Relaxed structures: amorphous SiO2/HfO2 with an oxide layer of 50% La and 50% V

Each slab has the added oxide between SiO2 below and HfO2 above. Learned potentials melted, quenched and relaxed it. DFT then relaxed only its middle, for up to 12 steps.

A slab (Hf24La4O112Si24V4), relaxed in r2SCAN:
168
Lattice="10.5 0 0 0 10.5 0 0 0 30" pbc="T T F"
O 2.17 0.05 5.418
O 4.675 0.869 5.443
O 9.89 1.242 5.377
O 7.197 1.579 5.62
O 4.207 8.718 5.779
O 5.341 3.475 5.898
Si 3.661 10.243 6.048
Si 0.76 0.581 6.07
Si 5.706 1.906 6.163
O 4.379 6.017 6.157
O 2.787 3.875 6.259
Si 8.631 1.666 6.37
Si 4.265 4.461 6.612
Si 4.683 7.5 6.77
O 0.191 9.733 6.777
O 0.354 4.46 6.928
O 1.183 1.843 6.995
O 8.65 3.185 6.959
O 6.298 7.531 7.031
Si 1.56 3.396 7.207
O 8.454 5.859 7.334
O 8.646 0.603 7.613
Si 9.352 4.511 7.563
O 3.704 10.429 7.673
O 5.608 1.663 7.78
Si 7.62 7.162 7.918
O 8.622 8.437 7.915
Si 9.533 9.768 7.919
O 3.813 7.754 8.125
O 4.452 4.374 8.236
Si 4.726 0.668 8.703
O 2.054 3.38 8.752
O 5.935 9.967 8.869
O 9.582 4.357 9.159
O 2.477 5.781 9.215
O 10.421 9.998 9.239
Si 3.207 4.358 9.294
O 7.01 6.986 9.44
Si 3.179 7.197 9.498
O 1.918 7.957 10.197
O 4.721 0.825 10.342
O 9.942 6.635 10.415
Si 6.091 10.254 10.442
O 4.451 7.023 10.456
Si 9.422 5.068 10.622
Si 6.03 7.291 10.734
Si 0.428 10.332 10.711
O 3.613 3.982 10.766
O 2.004 0.222 10.931
O 7.41 0.527 10.951
O 7.896 4.606 10.986
Si 0.632 7.531 11.136
O 10.021 1.081 11.241
O 6.091 8.869 11.235
O 0.062 9 11.572
O 5.757 3.206 11.884
Si 8.562 1.009 11.955
O 10.198 4.655 12.014
O 6.421 6.47 12.022
Si 4.174 3.447 12.176
Si 7.22 3.804 12.214
Si 2.791 0.531 12.334
O 3.279 2.065 12.477
O 8.152 2.456 12.52
O 1.063 6.765 12.485
O 4.004 10.096 12.888
O 8.889 0.068 13.268
Si 0.048 5.719 13.26
O 1.588 0.356 13.453
O 3.839 4.285 13.468
O 7.268 4.413 13.706
O 9.3 6.545 13.921
V 10.447 0.398 14.096
O 6.346 0.719 14.104
La 6.874 6.695 14.177
V 5.01 10.303 14.401
O 10.3 1.986 14.472
O 0.739 4.967 14.492
La 2.206 3.253 14.777
La 7.719 2.62 15.164
O 5.461 8.836 15.166
O 4.138 0.744 15.522
O 10.443 10.054 15.547
O 2.127 7.623 15.608
O 5.929 3.522 16.205
O 5.495 6.22 16.195
O 3.307 4.537 16.281
O 7.762 7.634 16.342
O 8.907 4.445 16.389
La 9.821 6.613 16.38
V 4.862 4.712 16.837
O 1.956 1.8 16.915
O 9.536 2.011 17.037
V 2.37 8.046 17.134
Hf 6.03 8.024 17.22
O 2.175 9.774 17.283
Hf 0.377 0.485 17.388
Hf 3.652 0.961 17.506
Si 9.4 3.522 17.625
O 3.924 7.654 17.854
O 1.04 7.283 17.957
O 5.777 9.945 17.968
O 4.503 2.536 18.198
O 0.307 4.029 18.248
O 9.345 9.99 18.17
O 4.636 5.055 18.534
O 8.268 3.528 18.757
O 9.268 6.902 19.093
O 6.18 7.166 19.051
O 3.776 0.225 19.439
O 0.885 0.4 19.433
O 2.222 5.601 19.927
Hf 4.09 6.909 19.918
Hf 5.935 10.382 19.915
O 7.583 1.142 20.001
Hf 4.22 3.508 19.956
Hf 0.66 7.016 19.979
Hf 9.213 10.404 20.05
Hf 0.883 3.748 20.116
O 2.385 8.255 20.144
O 2.47 2.643 20.166
Hf 7.765 6.967 20.322
O 7.593 9.119 20.32
Hf 7.862 3.145 20.598
Hf 2.325 10.171 20.56
O 9.957 2.231 20.692
O 7.405 5.074 20.716
O 5.389 2.041 20.764
O 4.931 8.758 20.798
O 10.399 8.815 20.827
O 4.787 5.315 20.885
O 10.337 5.323 20.858
O 3.622 0.087 22.41
O 8.872 0.084 22.404
O 3.631 3.58 22.409
O 8.882 3.574 22.405
O 3.624 7.089 22.413
O 8.876 7.084 22.406
O 0.9 0.085 22.604
O 6.15 0.083 22.606
O 0.909 3.581 22.598
O 6.158 3.582 22.597
O 0.902 7.083 22.605
O 6.15 7.084 22.607
Hf 5.037 1.834 22.893
Hf 10.287 1.833 22.89
Hf 5.042 5.331 22.894
Hf 10.293 5.329 22.888
Hf 5.035 8.835 22.898
Hf 10.287 8.834 22.89
Hf 2.37 0.085 23.994
Hf 7.623 0.082 23.99
Hf 2.374 3.581 23.992
Hf 7.626 3.578 23.988
Hf 2.373 7.084 23.995
Hf 7.625 7.081 23.991
O 1.223 1.837 24.419
O 3.666 1.834 24.367
O 6.475 1.835 24.418
O 8.916 1.828 24.363
O 1.229 5.331 24.418
O 3.669 5.332 24.363
O 6.481 5.33 24.418
O 8.92 5.328 24.357
O 1.223 8.834 24.418
O 3.664 8.839 24.37
O 6.476 8.833 24.421
O 8.916 8.834 24.361

A slab (Hf24La4O112Si24V4), relaxed in r2SCAN:
168
Lattice="10.5 0 0 0 10.5 0 0 0 30" pbc="T T F"
O 2.688 8.373 5.429
O 8.114 7.74 5.526
O 5.634 8.903 5.468
O 8.917 5.226 5.761
O 0.233 7.231 5.75
O 9.83 2.774 5.973
O 2.514 5.866 6.098
Si 4.132 8.754 6.13
O 1.936 1.716 6.249
O 7.098 3.295 6.177
Si 9.237 6.753 6.189
Si 1.753 7.309 6.276
Si 7.04 8.724 6.272
O 4.581 2.198 6.438
O 4.945 4.82 6.419
Si 8.638 3.799 6.474
O 7.721 10.191 6.492
O 3.812 10.216 6.738
O 10.269 0.332 6.845
Si 0.407 1.832 6.8
Si 5.612 3.394 6.842
Si 3.354 1.25 6.95
Si 3.883 5.871 6.994
O 4.424 7.41 7.019
Si 8.854 0.055 7.604
O 9.16 6.843 7.812
O 6.888 8.104 7.794
O 1.863 7.658 7.896
O 8.757 3.938 8.101
O 0.353 2.418 8.339
O 5.71 3.415 8.447
O 3.043 1.366 8.518
O 8.46 1.379 8.454
O 3.432 5.638 8.549
O 9.001 9.326 8.649
Si 8.254 7.881 8.666
Si 9.342 2.672 8.932
Si 2.546 6.866 9.174
Si 5.767 4.114 9.905
Si 3.007 0.69 10.018
O 6.31 5.638 9.966
O 3.495 7.809 10.004
O 1.319 6.316 10.098
O 8.154 7.426 10.175
O 4.332 10.229 10.313
O 9.281 2.81 10.536
O 4.272 4.206 10.495
O 1.681 10.492 10.552
O 6.694 3.19 10.857
Si 6.883 6.811 10.939
Si 4.381 8.733 10.959
O 3.1 1.948 11.095
O 5.831 8.027 11.11
Si 3.224 3.506 11.457
O 1.727 4.135 11.477
Si 8.048 2.765 11.625
Si 1.158 5.664 11.57
O 7.932 1.272 12.243
O 10.156 5.716 12.161
O 7.486 6.215 12.31
O 3.723 8.679 12.441
O 2.227 6.438 12.534
La 1.164 0.71 12.707
O 8.428 3.828 12.796
O 3.841 3.617 12.956
Si 8.755 5.431 12.986
Si 2.476 7.931 13.142
O 5.515 1.446 13.222
O 1.203 8.895 13.211
Si 7.007 0.859 13.582
Si 4.253 2.266 13.843
O 6.951 9.732 13.834
O 2.993 1.277 13.928
O 8.801 5.747 14.553
O 0.361 2.544 14.709
O 2.704 7.661 14.734
O 7.628 1.595 14.825
O 5.717 7.247 14.777
O 0.641 10.409 15.06
O 4.648 3.024 15.217
La 4.069 5.427 15.197
V 6.314 8.742 15.23
V 1.28 8.745 15.409
O 10.412 7.856 15.661
O 5.075 9.614 15.857
V 0.681 1.465 15.95
La 8.465 3.261 16.077
Hf 8.85 6.665 16.458
O 7.445 8.406 16.582
O 2.651 5.255 16.689
La 4.621 1.282 16.874
O 2.138 1.614 16.864
O 7.375 5.314 16.905
O 1.989 9.001 16.873
O 9.924 1.638 17
O 10.184 5.353 17.051
O 6.665 2.27 17.345
Hf 1.362 5.537 18.166
O 3.721 2.809 18.525
O 0.481 7.404 18.511
O 8.466 7.091 18.584
O 5.91 10.465 18.646
O 8.613 3.482 18.738
O 0.819 0.056 18.807
O 1.029 3.579 18.761
O 2.971 7.052 18.795
Hf 7.331 5.216 18.937
O 3.454 10.492 18.923
O 8.395 10.486 18.865
Hf 1.921 1.799 19.011
Hf 7.174 8.785 18.994
Hf 1.837 8.811 19.061
Hf 7.172 1.728 19.153
O 5.973 6.766 19.191
O 6.187 3.772 19.667
Hf 9.963 3.618 20.24
O 0.47 5.447 20.221
Hf 4.302 7.061 20.243
Hf 9.81 7.107 20.234
V 4.641 10.414 20.216
Hf 9.858 0.098 20.283
Hf 4.377 3.354 20.295
O 5.597 8.927 20.422
O 5.539 1.441 20.485
O 0.426 1.841 20.485
O 0.433 8.804 20.595
O 3.574 5.201 20.668
O 8.445 5.35 20.678
O 8.318 8.679 20.678
O 3.181 8.816 20.723
O 3.057 1.788 20.774
O 8.453 1.789 20.771
O 4.361 0.012 22.387
O 9.61 0.013 22.386
O 4.356 3.521 22.385
O 9.607 3.514 22.387
O 4.362 7.014 22.385
O 9.611 7.016 22.384
O 1.834 0.015 22.582
O 7.084 0.014 22.578
O 1.831 3.514 22.582
O 7.081 3.515 22.581
O 1.837 7.017 22.576
O 7.086 7.016 22.584
Hf 2.947 1.765 22.871
Hf 8.198 1.765 22.871
Hf 2.95 5.266 22.869
Hf 8.198 5.265 22.87
Hf 2.953 8.766 22.87
Hf 8.203 8.765 22.872
Hf 0.365 0.013 23.97
Hf 5.618 0.013 23.969
Hf 0.361 3.514 23.971
Hf 5.611 3.515 23.968
Hf 0.368 7.015 23.966
Hf 5.615 7.015 23.97
O 4.321 1.771 24.339
O 9.57 1.766 24.343
O 4.318 5.268 24.345
O 9.571 5.268 24.341
O 4.326 8.764 24.345
O 9.577 8.766 24.344
O 1.511 1.764 24.398
O 6.761 1.763 24.394
O 1.511 5.265 24.392
O 6.76 5.264 24.395
O 1.518 8.763 24.393
O 6.767 8.766 24.396

A slab (Hf24La4O112Si24V4), relaxed in r2SCAN:
168
Lattice="10.5 0 0 0 10.5 0 0 0 30" pbc="T T F"
O 8.064 9.692 5.297
O 6.904 7.275 5.538
O 8.141 2.042 5.738
O 1.685 6.778 5.808
O 9.667 7.594 5.812
O 1.143 9.414 5.802
O 4.306 6.373 5.934
Si 8.178 8.204 6.002
O 1.596 1.596 6.116
O 2.412 4.269 6.176
Si 8.206 0.493 6.292
Si 0.683 7.931 6.336
O 10.346 3.455 6.49
Si 2.838 5.842 6.462
Si 5.647 7.048 6.59
Si 0.858 0.258 6.684
Si 1.409 3.101 6.749
O 9.749 0.4 6.806
Si 8.802 3.103 6.815
O 8.108 4.556 6.99
O 5.395 8.51 7.32
O 6.993 0.261 7.386
O 7.948 8.412 7.623
O 6.148 6.028 7.738
O 0.767 7.976 7.966
O 2.857 6.079 8.055
Si 6.639 9.309 8.055
O 8.52 2.298 8.211
O 1.36 10.481 8.206
O 1.627 2.932 8.336
Si 7.375 5.182 8.307
Si 0.899 9.18 9.057
O 6.852 3.969 9.241
O 8.441 5.98 9.218
Si 7.582 2.568 9.541
Si 3.277 5.676 9.575
O 6.276 9.289 9.572
O 6.427 1.448 9.752
Si 2.257 2.844 9.838
O 3.365 4.058 9.794
O 9.973 9.461 9.816
O 4.644 6.382 10.123
O 2.206 9.236 10.095
O 2.806 1.355 10.202
O 2.098 6.287 10.495
Si 6.222 0.068 10.552
Si 8.658 6.236 10.805
Si 3.068 10.415 10.915
O 8.353 2.755 10.971
O 8.332 7.799 11.007
Si 8.886 9.286 11.024
O 1.251 3.156 11.102
O 4.715 10.437 11.126
O 10.195 6.056 11.24
O 7.655 10.323 11.322
O 7.807 5.223 11.717
Si 4.893 6.766 11.692
Si 1.172 6.278 11.807
O 6.016 3.303 12.009
O 3.77 7.865 12.143
Si 7.623 3.655 12.153
O 6.191 7.415 12.325
O 9.794 9.496 12.362
O 2.559 10.099 12.453
O 3.389 3.124 12.624
Si 1.77 3.48 12.63
O 4.543 5.439 12.554
O 1.263 7.71 12.634
O 1.594 5.107 12.832
Si 4.798 3.883 12.896
Si 2.616 8.568 13.006
O 8.035 3.43 13.681
V 9.928 8.877 13.94
O 1.285 2.827 14.001
O 5.071 3.664 14.484
O 9.938 7.15 14.493
La 5.563 7.914 14.478
O 3.014 8.349 14.552
O 0.701 9.754 14.559
O 4.897 0.097 14.826
O 8.545 9.394 14.768
O 4.398 6.266 15.441
O 7.451 6.344 15.428
La 2.872 3.235 15.596
La 7.055 3.621 15.709
V 8.992 6.693 15.923
O 2.535 0.745 16.006
O 7.208 1.078 16.077
Hf 2.768 6.942 16.221
V 5.476 0.5 16.27
V 1.261 10.283 16.296
O 10.304 0.704 16.518
O 6.305 9.177 16.474
O 1.919 5.16 16.64
O 9.59 5.281 16.623
O 4.97 2.183 16.706
O 1.317 8.528 16.7
Hf 8.258 10.006 16.785
O 9.097 8.01 17.088
O 3.852 7.584 17.774
O 4.665 0.084 17.974
O 1.536 2.943 18.218
O 9.525 3.088 18.31
O 6.886 3.218 18.266
Hf 0.344 4.749 18.261
O 1.557 10.338 18.331
O 6.642 6.992 18.413
O 1.044 6.659 18.533
Hf 5.587 8.673 18.516
O 7.108 10.176 18.508
O 9.536 10.157 18.477
Hf 0.062 1.448 18.736
Hf 0.33 8.471 18.685
Hf 5.293 2.105 18.841
O 4.168 3.793 19.133
O 9.217 5.224 19.477
La 3.158 6.551 19.779
Hf 8.048 3.307 19.863
Hf 7.805 6.63 19.945
Hf 2.571 3.059 19.997
O 9.24 8.211 19.969
O 4.154 8.741 20.015
Hf 2.852 10.197 19.975
Hf 8.23 10.045 20.109
O 3.846 1.423 20.152
O 9.128 1.452 20.184
O 1.473 4.763 20.263
O 1.293 1.416 20.421
O 6.572 1.708 20.395
O 1.463 8.626 20.365
O 6.788 4.943 20.51
O 6.712 8.544 20.47
O 2.555 3.238 22.09
O 7.81 3.234 22.098
O 2.559 6.733 22.09
O 7.81 6.728 22.095
O 2.555 10.231 22.089
O 7.804 10.237 22.097
O 0.031 3.238 22.294
O 5.28 3.234 22.283
O 0.031 6.737 22.287
O 5.283 6.734 22.291
O 0.025 10.234 22.281
O 5.279 10.236 22.292
Hf 1.14 1.484 22.57
Hf 6.395 1.486 22.581
Hf 1.146 4.988 22.575
Hf 6.397 4.983 22.578
Hf 1.144 8.488 22.572
Hf 6.393 8.485 22.578
Hf 3.807 3.233 23.674
Hf 9.058 3.235 23.685
Hf 3.807 6.733 23.677
Hf 9.06 6.734 23.68
Hf 3.804 10.234 23.676
Hf 9.058 10.233 23.678
O 2.508 1.484 24.042
O 2.512 8.486 24.047
O 7.764 8.484 24.048
O 4.949 1.488 24.102
O 7.761 1.488 24.057
O 10.203 1.48 24.098
O 2.509 4.989 24.052
O 4.951 4.98 24.097
O 7.761 4.984 24.056
O 10.205 4.989 24.103
O 4.953 8.483 24.102
O 10.206 8.487 24.099

A slab (Hf24La4O112Si24V4), relaxed in r2SCAN:
168
Lattice="10.5 0 0 0 10.5 0 0 0 30" pbc="T T F"
O 3.106 8.949 5.316
O 0.48 10.253 5.345
O 5.95 8.423 5.467
O 4.925 0.256 5.796
O 8.492 9.428 5.903
O 8.967 1.576 6.045
Si 4.584 9.181 5.993
Si 1.683 9.349 6.039
O 7.892 6.78 6.142
Si 9.61 0.079 6.223
Si 7.364 8.308 6.311
O 0.907 7.991 6.432
O 6.48 2.259 6.559
O 8.209 4.13 6.735
O 10.202 5.732 6.854
Si 5.309 1.259 7
Si 8.014 2.541 6.967
Si 8.597 5.654 7.086
O 3.987 2.076 7.369
O 2.145 10.183 7.351
Si 0.682 6.831 7.51
O 4.511 8.769 7.588
O 10.131 0.107 7.78
O 2.105 6.207 7.882
O 7.072 8.589 7.894
Si 1.116 0.447 8.344
O 5.833 0.377 8.263
O 1.533 2.036 8.329
O 8.243 2.182 8.539
Si 5.747 9.278 8.533
Si 3.064 2.583 8.567
O 3.358 4.165 8.634
O 8.265 6.064 8.635
O 0.012 7.313 8.915
Si 2.675 5.5 9.202
O 1.341 10.425 9.867
O 3.285 2.085 10.061
Si 8.696 2.437 10.059
O 10.052 3.328 10.123
O 3.522 6.57 10.099
O 5.744 8.813 10.099
O 1.414 5.118 10.153
La 8.921 7.108 10.352
O 7.533 3.296 10.771
O 8.97 1.145 10.973
Si 0.38 4.315 11.056
O 8.835 9.099 11.302
O 5.353 1.972 11.41
Si 1.718 10.077 11.397
Si 3.103 7.259 11.52
O 1.968 8.441 11.473
Si 3.749 1.904 11.565
Si 5.791 8.538 11.717
O 9.879 5.332 11.894
O 2.975 0.509 11.983
Si 6.485 3.007 11.955
Si 9.322 10.419 12
O 6.605 7.136 12.134
O 4.315 8.086 12.185
O 1.242 3.671 12.259
O 0.437 10.442 12.33
O 6.099 4.519 12.413
O 6.214 9.936 12.392
O 2.777 5.958 12.477
O 3.571 3.179 12.601
Si 2.548 4.407 12.946
O 7.094 2.106 13.144
Si 6.556 5.856 13.222
O 8.507 0.07 13.434
Si 6.94 0.49 13.414
Si 9.68 5.311 13.552
O 8.096 5.796 13.781
O 9.876 3.861 14.184
O 0.005 6.463 14.325
O 2.31 4.545 14.524
O 5.621 5.808 14.546
O 6.537 8.339 14.648
O 5.913 0.514 14.684
La 0.954 2.984 15.47
O 9.609 1.428 15.806
La 1.959 6.593 15.973
La 8.886 6.843 16.125
V 5.873 8.462 16.126
O 4.11 1.853 16.206
O 4.35 7.244 16.208
V 5.303 0.794 16.323
V 5.326 5.683 16.371
O 4.35 9.752 16.528
O 6.91 1.928 16.618
O 3.987 4.691 16.579
O 6.873 4.771 16.628
O 0.314 4.952 16.64
O 0.242 8.201 16.583
O 6.901 9.822 16.788
V 8.523 1.713 17.003
O 6.751 7.202 16.96
O 8.988 3.114 17.974
O 1.872 3.123 18.218
O 2.181 8.27 18.241
O 1.813 0.297 18.319
O 8.861 0.508 18.304
Hf 0.354 9.245 18.274
O 5.348 0.588 18.39
O 1.999 5.686 18.429
O 5.302 5.737 18.386
O 8.852 8.424 18.381
O 8.925 5.662 18.459
O 5.379 3.28 18.566
Hf 7.095 4.406 18.631
Hf 0.248 4.482 18.62
O 5.41 8.55 18.631
Hf 3.61 4.278 18.715
Hf 3.696 9.621 18.673
Hf 7.172 9.545 18.794
Hf 1.821 1.655 19.843
Hf 9.002 1.689 20.038
Hf 5.402 1.819 19.965
O 7.319 2.839 20.007
O 0.109 2.891 20.02
Hf 2.025 7.003 19.971
Hf 5.421 7.029 20
Hf 8.954 7.019 19.962
O 0.268 8.091 19.951
O 3.536 2.809 20.149
O 3.646 0.329 20.348
O 3.666 8.14 20.268
O 7.207 8.062 20.261
O 0.117 0.331 20.374
O 7.171 0.333 20.391
O 3.679 5.536 20.397
O 7.099 5.548 20.358
O 0.199 5.602 20.384
O 1.91 1.448 22.056
O 5.411 1.448 22.059
O 8.911 1.449 22.059
O 1.912 6.7 22.065
O 5.411 6.696 22.062
O 8.914 6.7 22.062
O 1.914 4.172 22.254
O 5.413 4.169 22.256
O 8.914 4.173 22.259
O 1.914 9.421 22.257
O 5.414 9.419 22.254
O 8.912 9.421 22.256
Hf 0.162 0.035 22.54
Hf 3.665 0.033 22.539
Hf 7.165 0.035 22.542
Hf 0.164 5.287 22.547
Hf 3.664 5.286 22.544
Hf 7.164 5.284 22.544
Hf 1.913 2.697 23.642
Hf 5.413 2.697 23.645
Hf 8.913 2.697 23.645
Hf 1.912 7.95 23.65
Hf 5.413 7.948 23.646
Hf 8.912 7.949 23.646
O 0.163 1.402 24.012
O 3.663 1.402 24.01
O 7.164 1.401 24.017
O 0.162 6.654 24.02
O 3.665 6.652 24.018
O 7.163 6.652 24.015
O 0.166 3.843 24.069
O 3.663 3.843 24.07
O 7.162 3.843 24.071
O 0.162 9.096 24.069
O 3.664 9.094 24.07
O 7.161 9.094 24.07

A slab (Hf24La4O112Si24V4), relaxed in r2SCAN:
168
Lattice="10.5 0 0 0 10.5 0 0 0 30" pbc="T T F"
O 5.563 3.87 5.464
O 8.309 4.967 5.478
O 2.836 3.386 5.699
O 0.028 6.51 5.738
O 0.514 9.245 5.854
O 0.252 3.848 5.962
O 1.137 1.319 6.156
Si 7.028 4.199 6.166
Si 9.777 5.136 6.2
Si 4.324 3.213 6.34
O 6.629 0.207 6.359
O 9.182 0.542 6.378
O 7.637 2.713 6.374
Si 1.472 2.885 6.435
O 4.456 1.588 6.469
O 4.326 9.26 6.518
Si 0.607 7.782 6.568
Si 0.201 0.11 6.689
Si 5.103 0.162 6.91
Si 7.81 1.194 6.874
O 2.194 7.564 6.886
O 6.644 5.121 7.461
Si 3.623 8.075 7.457
O 4.559 6.758 7.67
O 4.365 4.037 7.763
O 9.522 5.233 7.787
O 10.154 7.907 7.891
O 1.792 2.909 8.026
Si 5.218 5.362 8.229
O 0.399 10.289 8.31
O 5.194 0.178 8.518
O 7.838 1.337 8.476
O 3.38 8.829 8.882
Si 10.381 8.952 9.123
O 2.126 5.603 9.195
Si 1.702 4.004 9.309
Si 9.312 4.859 9.322
O 8.162 3.75 9.471
Si 3.989 10.178 9.509
O 2.614 0.549 9.841
Si 7.759 2.239 9.806
O 0.162 4.106 9.843
O 5.399 5.469 9.83
O 1.121 8.121 9.892
O 9.038 8.881 10.034
O 8.861 6.204 10.07
Si 2.108 6.859 10.327
O 6.602 7.723 10.261
O 6.28 2.401 10.499
O 2.642 3.335 10.454
O 3.716 7.219 10.589
Si 5.285 6.84 10.749
Si 8.21 7.578 10.657
O 8.745 1.615 10.952
O 4.244 9.996 11.149
Si 2.695 0.083 11.422
O 1.643 6.327 11.754
Si 2.872 2.89 11.972
Si 6.036 2.991 12.001
O 1.616 9.574 12.081
O 8.399 7.458 12.247
O 4.451 2.941 12.326
O 6.482 4.499 12.329
O 2.522 1.363 12.365
O 5.467 6.792 12.362
Si 8.58 1.592 12.562
O 7.09 2.148 12.943
O 1.777 3.704 12.879
O 8.505 0.041 13.099
O 9.847 2.352 13.255
Si 5.838 5.574 13.392
O 10.063 4.978 13.534
Si 0.327 3.569 13.716
La 2.411 6.073 13.788
V 1.229 9.124 13.776
O 0.232 7.747 13.889
Hf 8.95 6.586 13.952
O 4.465 5.19 14.099
O 2.728 8.631 14.421
O 7.033 5.907 14.457
V 7.613 9.987 14.521
O 7.668 8.345 14.801
O 0.621 10.282 14.785
O 6.101 0.153 14.967
O 0.946 3.517 15.205
O 8.478 0.123 15.84
O 9.293 6.488 15.973
O 1.786 6.483 16.244
La 3.788 10.118 16.223
O 8.01 2.67 16.338
O 4.395 6.997 16.614
O 2.052 1.07 16.756
O 3.432 4.423 16.818
La 6.928 6.94 16.93
Hf 6.834 0.939 16.977
O 4.932 1.761 17.02
Hf 1.702 3.015 16.991
La 10.47 10.409 17.147
V 3.153 6.051 17.189
O 10.343 2.346 17.503
Hf 0.016 6.568 17.529
O 5.955 9.622 17.453
V 8.749 3.089 17.804
O 1.007 8.368 17.855
O 8.822 4.818 18.039
O 8.841 8.027 18.03
O 1.098 4.777 18.072
O 8.358 0.413 18.41
O 5.66 4.756 18.419
O 3.415 9.461 18.385
O 7.017 2.482 18.458
Hf 4.89 2.881 18.685
O 2.794 2.922 18.849
O 2.817 6.48 19.037
O 5.709 7.44 19.152
Hf 5.307 9.382 19.424
O 5.622 1.025 19.643
O 9.034 2.716 19.636
O 10.322 6.505 19.639
Hf 2.147 8.415 19.593
Hf 2.153 4.59 19.867
Hf 7.66 1.208 20.048
Hf 9.004 8.131 19.98
Hf 9.107 4.824 20.184
Hf 5.865 5.673 20.174
O 7.81 6.516 20.238
O 4.118 4.318 20.523
O 0.353 9.046 20.463
O 7.406 9.504 20.465
O 0.442 4.087 20.694
O 7.211 4.123 20.677
O 3.801 8.906 20.68
O 2.12 0.168 22.257
O 5.625 0.165 22.256
O 9.123 0.169 22.257
O 2.129 5.418 22.27
O 5.628 5.417 22.27
O 9.13 5.423 22.276
O 2.124 2.891 22.462
O 5.627 2.89 22.459
O 9.126 2.895 22.465
O 2.128 8.138 22.454
O 5.627 8.136 22.455
O 9.127 8.141 22.463
Hf 0.378 9.256 22.739
Hf 3.877 9.255 22.737
Hf 7.376 9.254 22.741
Hf 0.377 4.009 22.758
Hf 3.876 4.006 22.751
Hf 7.376 4.009 22.756
Hf 2.123 1.416 23.845
Hf 5.625 1.416 23.844
Hf 9.123 1.416 23.846
Hf 2.13 6.672 23.852
Hf 5.627 6.67 23.853
Hf 9.129 6.673 23.859
O 0.372 0.121 24.214
O 3.875 0.123 24.208
O 7.373 0.122 24.213
O 0.385 5.376 24.234
O 3.88 5.375 24.225
O 7.377 5.375 24.231
O 0.374 2.563 24.279
O 3.874 2.564 24.274
O 7.373 2.563 24.278
O 0.381 7.819 24.273
O 3.878 7.82 24.273
O 7.376 7.818 24.274
